Relaxed point defects in TiHfSi4O12 (C2)

Each is one defect in a periodic cell, named by the atoms that it adds and removes. Nearby atoms may have rearranged, and its site needn't be the most stable one. Unless it was free, the lattice is the bulk crystal's, which may come from another functional.

Si in place of one O atom (Hf4O47Si17Ti4, charge +4), loosely relaxed in r2SCAN:
72
Lattice="-9.747 0 -0.0331 -1.8178 8.9295 5.0278 1.8178 8.9295 -5.0278" pbc="T T T"
O 0.46 8.445 -4.427
O -2.089 8.83 -3.924
O -4.963 8.912 -3.523
O -7.424 6.633 -2.811
O -2.594 11.151 -2.752
Si -6.902 5.122 -2.664
Si -1.061 5.158 -2.554
Si -2.036 9.682 -2.584
Hf -3.913 12.58 -2.572
Hf 0.839 7.838 -2.488
O -0.663 6.704 -2.317
Si -7.358 11.001 -2.114
O -5.378 5.068 -2
Si -4.946 9.415 -2.035
O -5.516 11.004 -2.036
O -5.334 14.022 -1.968
O -0.594 9.476 -1.853
O -7.578 12.812 -1.755
O -7.835 4.285 -1.646
O -3.311 9.086 -1.486
O -1.025 4.43 -1.126
O -0.963 13.517 -1.137
O -5.881 8.703 -0.994
O -3.527 3.929 -0.561
O -8.403 8.303 -0.571
O -3.419 12.832 -0.598
O -8.034 10.975 -0.46
O -3.607 6.732 -0.273
Si -7.779 3.697 -0.161
O -3.39 15.598 -0.221
Ti -0.094 1.09 -0.071
O -8.399 2.184 -0.149
Ti -4.929 5.435 -0.114
Si -1.978 3.786 -0.003
Si -3.05 8.2 0.04
Ti -0.13 9.818 0.024
Si -7.668 12.564 -0.045
Si -1.87 12.759 -0.033
Ti -4.831 14.494 -0.029
Si -2.902 17.139 -0.019
Si -6.847 17.177 0.025
Si -6.904 8.02 0.078
O -1.211 11.237 0.111
O -6.21 15.673 0.13
O -1.454 2.241 0.188
O -6.408 6.479 0.16
O -6.165 12.854 0.441
O -6.253 3.79 0.46
O -1.477 8.421 0.471
O -8.675 4.549 0.897
O -8.706 13.328 0.883
O -3.937 9.012 1.084
O -1.879 4.535 1.42
O -1.844 13.431 1.423
O -6.841 8.7 1.523
O -4.418 5.082 1.827
O -9.304 9.497 1.812
O -4.4 14.021 1.829
Si -8.644 5.15 2.374
Si -2.882 5.292 2.442
O -7.254 11.168 2.401
O -4.253 11.25 2.359
O -9.377 6.54 2.524
O -2.528 6.854 2.539
Si -7.755 9.648 2.468
Si -3.863 9.721 2.535
Hf -5.766 12.46 2.464
Hf -0.944 7.986 2.602
O -2.303 9.596 3.13
O -4.809 8.986 3.611
O -7.808 9.094 3.977
O -10.241 8.361 4.55

Si in place of one O atom (Hf4O47Si17Ti4, charge +6), loosely relaxed in r2SCAN:
72
Lattice="-9.747 0 -0.0331 -1.8178 8.9295 5.0278 1.8178 8.9295 -5.0278" pbc="T T T"
O 0.551 8.294 -4.529
O -1.928 8.989 -4.042
O -4.785 9.095 -3.569
O -7.373 9.498 -3.134
O -7.294 6.694 -2.558
Hf -8.724 7.936 -2.621
Si -1.998 9.66 -2.61
Si -6.891 5.155 -2.502
Si -5.861 9.585 -2.453
O -2.202 11.293 -2.494
Si -1.053 5.253 -2.353
Hf -4.041 12.402 -2.397
O -0.528 6.766 -2.255
O -5.399 11.086 -2.088
O -0.365 9.9 -1.994
O -5.112 14.197 -2.04
O -5.355 4.992 -1.843
Si -0.401 11.657 -1.619
O -7.828 4.306 -1.518
O -2.843 8.864 -1.512
O -5.881 8.639 -1.102
O -1.02 13.232 -1.04
O -1.108 4.561 -0.864
O -8.619 11.624 -0.829
O -8.433 8.458 -0.529
O -3.508 3.867 -0.444
O -3.519 12.789 -0.44
O -3.691 6.684 -0.152
O -8.389 2.229 -0.07
Si -3.043 8.173 -0.071
Ti -4.845 14.593 -0.086
O -3.282 15.52 -0.126
Si -2.81 17.081 -0.072
Ti -9.68 0.98 -0.015
Si -7.786 3.724 -0.028
Ti -4.821 5.26 0.013
O -1.271 11.167 -0.044
O -5.957 15.978 -0.046
Si -6.629 17.469 -0.049
Si -1.95 3.574 0.101
Si -6.877 8.159 0.065
Ti -0.191 9.49 0.088
O -1.418 2.068 0.155
Si -2.06 12.635 0.225
Si -7.795 12.395 0.391
O -6.273 13.01 0.383
O -1.42 8.215 0.523
O -6.219 3.823 0.58
O -6.716 6.563 0.559
O -8.582 4.689 1.013
O -3.799 9.076 1.004
O -8.785 13.493 1.014
O -6.766 8.993 1.43
Si -7.821 5.916 1.745
O -1.924 13.286 1.658
O -1.981 3.875 1.84
O -9.34 9.64 1.767
O -7.444 11.414 1.804
O -4.372 5.039 1.912
O -4.387 14.086 1.946
O -8.872 7.024 2.216
Si -7.771 9.865 2.32
Hf -5.65 12.595 2.402
Si -2.899 5.154 2.545
Si -3.786 9.652 2.519
O -4.357 11.168 2.456
Hf -10.58 7.919 2.634
O -2.196 6.539 2.65
O -2.225 9.493 3.108
O -4.729 8.767 3.483
O -7.724 9.549 3.888
O -10.03 8.441 4.486

Si in place of one O atom (Hf4O47Si17Ti4, charge -2), loosely relaxed in r2SCAN:
72
Lattice="-9.747 0 -0.0331 -1.8178 8.9295 5.0278 1.8178 8.9295 -5.0278" pbc="T T T"
O 0.408 8.266 -4.538
O -2.125 8.877 -4.008
O -5.062 8.907 -3.521
O -2.402 11.163 -2.758
O -7.28 6.834 -2.648
Si -2.119 9.596 -2.556
Si -8.009 10.501 -2.631
Si -1.036 5.165 -2.544
Si -6.843 5.31 -2.498
Hf 0.883 7.984 -2.519
Hf -3.87 12.454 -2.52
O -0.601 6.681 -2.424
Si -5.911 9.691 -2.342
O -5.096 11.067 -2.094
O -5.316 5.132 -1.898
O -0.681 9.301 -1.884
O -5.323 14.018 -1.908
O -7.819 4.541 -1.464
O -3.144 8.916 -1.502
O -7.835 13.45 -1.471
O -1.048 4.5 -1.076
O -0.981 13.453 -1.068
O -5.849 8.804 -0.967
O -3.524 3.924 -0.552
O -8.394 8.206 -0.467
O -3.435 12.846 -0.537
O -8.319 2.241 -0.283
O -3.488 15.596 -0.256
O -3.509 6.683 -0.209
Ti -9.581 9.974 -0.246
O -1.576 2.151 -0.074
Si -7.774 3.73 -0.06
Si -2.965 8.223 -0.052
Si -2.943 17.123 -0.061
Si -1.979 3.691 -0.021
Ti -4.854 5.488 0.005
O -1.319 11.132 0.041
Si -1.892 12.634 0.003
Si -7.784 12.792 -0.001
Ti -4.876 14.446 -0.024
Si -6.894 17.169 0.044
Ti -0.04 1.049 0.1
Si -6.852 8.118 0.091
O -8.287 11.282 0.073
O -6.24 15.664 0.169
O -6.284 6.598 0.279
O -6.227 3.855 0.521
O -1.428 8.335 0.483
O -6.232 12.911 0.523
O -8.692 13.616 1.048
O -8.672 4.495 1.063
O -3.915 8.92 1.051
O -1.876 4.347 1.452
O -6.796 8.873 1.515
O -1.866 13.293 1.478
O -9.278 9.57 1.818
O -4.332 5.096 1.875
O -4.385 14.001 1.855
O -9.138 6.768 2.325
O -4.336 11.178 2.268
Si -2.795 5.188 2.491
Si -8.668 5.254 2.486
Hf -0.907 8.076 2.465
Si -7.792 9.691 2.502
Si -3.833 9.665 2.486
Hf -5.784 12.454 2.493
O -2.304 6.693 2.604
O -7.257 11.196 2.683
O -2.311 9.522 3.033
O -4.831 8.926 3.536
O -7.806 9.017 3.974
O -10.246 8.34 4.502

Si in place of one O atom (Hf4O47Si17Ti4, charge +3, atomic moments summing to 0.9 μB), loosely relaxed in r2SCAN:
72
Lattice="-9.747 0 -0.0331 -1.8178 8.9295 5.0278 1.8178 8.9295 -5.0278" pbc="T T T"
O 0.446 8.425 -4.437
O -2.114 8.834 -3.949
O -4.968 8.9 -3.515
O -7.442 6.636 -2.816
O -2.613 11.141 -2.766
Si -6.907 5.132 -2.669
Si -2.024 9.677 -2.599
Hf -3.912 12.579 -2.572
Si -1.067 5.155 -2.547
Hf 0.81 7.854 -2.479
O -0.676 6.697 -2.296
Si -7.353 11.002 -2.107
O -5.383 5.072 -2.006
Si -4.933 9.415 -2.032
O -5.496 11.006 -2.04
O -5.337 14.028 -1.975
O -0.581 9.469 -1.925
O -7.577 12.828 -1.757
O -7.834 4.287 -1.651
O -3.305 9.08 -1.492
O -1.033 4.414 -1.126
O -0.982 13.535 -1.135
O -5.872 8.71 -0.989
O -3.532 3.926 -0.56
O -8.388 8.281 -0.574
O -3.435 12.859 -0.603
O -7.957 10.983 -0.457
O -3.623 6.733 -0.281
Si -7.777 3.697 -0.163
O -3.405 15.608 -0.233
Ti -0.078 1.081 -0.051
O -8.377 2.188 -0.138
Ti -4.931 5.435 -0.116
Si -1.982 3.766 0.005
Si -3.039 8.194 0.04
Ti -0.116 9.836 0.034
Si -7.65 12.57 -0.049
Si -1.88 12.752 -0.033
Ti -4.829 14.492 -0.03
Si -2.911 17.148 -0.031
Si -6.841 17.173 0.027
Si -6.9 8.025 0.08
O -1.274 11.25 0.096
O -6.216 15.662 0.137
O -1.478 2.233 0.212
O -6.402 6.483 0.163
O -6.151 12.864 0.446
O -6.251 3.801 0.456
O -1.484 8.366 0.477
O -8.671 4.558 0.891
O -8.693 13.328 0.88
O -3.941 9.01 1.074
O -1.891 4.544 1.416
O -1.856 13.452 1.416
O -6.831 8.7 1.529
O -4.422 5.084 1.823
O -4.406 14.026 1.835
O -9.291 9.466 1.894
O -4.253 11.249 2.347
Si -8.647 5.161 2.368
Si -2.887 5.303 2.445
O -7.241 11.155 2.425
O -9.382 6.544 2.521
O -2.54 6.859 2.55
Si -7.754 9.633 2.491
Si -3.851 9.72 2.526
Hf -5.766 12.455 2.47
Hf -0.947 8.011 2.579
O -2.305 9.59 3.123
O -4.812 8.992 3.597
O -7.762 9.081 4.008
O -10.226 8.36 4.547

Si in place of one O atom (Hf4O47Si17Ti4, charge +5, atomic moments summing to 0.9 μB), loosely relaxed in r2SCAN:
72
Lattice="-9.747 0 -0.0331 -1.8178 8.9295 5.0278 1.8178 8.9295 -5.0278" pbc="T T T"
O 0.534 8.304 -4.516
O -1.954 8.98 -4.037
O -4.789 9.064 -3.562
O -7.368 9.488 -3.128
O -7.307 6.688 -2.576
Hf -8.733 7.941 -2.602
Si -1.994 9.66 -2.604
Si -6.891 5.156 -2.507
O -2.226 11.298 -2.508
Si -1.062 5.256 -2.363
Si -5.856 9.568 -2.448
Hf -4.036 12.4 -2.416
O -0.541 6.767 -2.266
O -0.37 9.932 -2.061
O -5.391 11.074 -2.099
O -5.109 14.187 -2.048
O -5.354 5.004 -1.859
Si -0.426 11.654 -1.628
O -7.821 4.299 -1.523
O -2.836 8.87 -1.501
O -5.86 8.637 -1.089
O -1.019 13.254 -1.056
O -1.108 4.559 -0.877
O -8.636 11.602 -0.808
O -8.391 8.432 -0.553
O -3.508 3.868 -0.455
O -3.529 12.813 -0.455
O -3.671 6.697 -0.151
O -8.386 2.223 -0.068
O -1.302 11.203 -0.067
Ti -4.855 14.58 -0.092
O -3.298 15.522 -0.124
Si -2.824 17.084 -0.063
Si -6.641 17.456 -0.051
Ti -9.677 0.962 -0.024
Si -7.775 3.712 -0.034
Ti -4.814 5.302 0.009
Si -2.972 8.183 -0.039
O -5.975 15.957 -0.043
O -1.408 2.075 0.15
Si -1.953 3.573 0.092
Si -6.868 8.166 0.075
Ti -0.099 9.581 0.071
Si -2.066 12.656 0.204
Si -7.804 12.37 0.41
O -6.283 12.989 0.383
O -6.212 3.814 0.571
O -6.692 6.563 0.564
O -1.42 8.217 0.573
O -8.569 4.689 0.996
O -3.818 9.061 1.006
O -8.793 13.479 1.016
O -6.776 8.993 1.446
O -1.933 13.301 1.641
Si -7.812 5.91 1.737
O -1.986 3.884 1.828
O -7.447 11.404 1.82
O -4.371 5.052 1.908
O -9.356 9.616 1.907
O -4.399 14.074 1.944
O -8.858 6.998 2.23
Si -7.801 9.846 2.353
Hf -5.661 12.582 2.413
Si -2.892 5.177 2.531
Si -3.796 9.638 2.518
O -4.366 11.158 2.457
O -2.191 6.555 2.649
Hf -10.557 7.957 2.564
O -2.247 9.495 3.128
O -4.743 8.765 3.491
O -7.678 9.535 3.928
O -10.035 8.447 4.48

Si in place of one O atom (Hf4O47Si17Ti4, charge -1, atomic moments summing to 0.6 μB), loosely relaxed in r2SCAN:
72
Lattice="-9.747 0 -0.0331 -1.8178 8.9295 5.0278 1.8178 8.9295 -5.0278" pbc="T T T"
O 0.436 8.282 -4.557
O -1.988 9.02 -3.952
O -5.007 8.775 -3.486
O -7.355 6.752 -2.715
Si -7.825 10.522 -2.745
O -2.289 11.291 -2.684
Si -6.886 5.233 -2.536
Si -1.1 5.285 -2.536
Hf 0.902 8.006 -2.537
Si -1.97 9.736 -2.506
Hf -3.861 12.48 -2.53
O -0.671 6.817 -2.403
Si -5.794 9.631 -2.327
O -4.948 10.994 -2.14
O -5.352 5.109 -1.929
O -5.338 13.99 -1.925
O -0.485 9.545 -1.798
O -7.846 4.49 -1.473
O -2.972 8.98 -1.482
O -7.873 13.464 -1.485
O -1.082 4.605 -1.077
O -1.003 13.372 -1.071
O -5.773 8.774 -0.939
O -3.537 3.926 -0.581
O -8.354 8.331 -0.533
O -3.477 12.894 -0.519
O -8.275 2.191 -0.29
O -3.527 6.713 -0.25
O -8.446 11.177 -0.226
O -3.566 15.675 -0.212
O -1.519 2.204 -0.125
Si -7.762 3.698 -0.067
Si -1.987 3.731 -0.053
Si -2.956 8.233 -0.055
Si -7.836 12.69 -0.07
Si -2.935 17.176 -0.05
Ti -0.045 1.049 0.01
Ti -4.87 5.496 -0.025
Ti -4.893 14.441 -0.037
Si -6.843 8.121 0.082
Ti -0.076 9.947 0.082
Si -1.953 12.696 0.057
O -6.314 15.575 0.133
Si -6.888 17.107 0.06
O -6.324 6.577 0.246
O -1.448 11.161 0.265
O -6.218 3.849 0.512
O -1.413 8.342 0.531
O -6.284 12.791 0.474
O -3.899 8.934 1.044
O -8.681 4.439 1.057
O -8.737 13.426 1.055
O -1.884 4.331 1.443
O -6.814 8.828 1.531
O -1.9 13.459 1.476
O -4.343 5.114 1.855
O -9.292 9.545 1.913
O -4.441 14.04 1.852
O -9.134 6.745 2.276
O -4.32 11.201 2.255
Si -2.815 5.131 2.494
Si -8.68 5.225 2.467
Hf -0.932 7.98 2.541
Si -3.827 9.686 2.475
Hf -5.808 12.441 2.461
Si -7.767 9.641 2.555
O -2.324 6.637 2.657
O -7.268 11.159 2.662
O -2.301 9.501 3.017
O -4.825 8.96 3.536
O -7.768 8.965 4.021
O -10.236 8.316 4.514
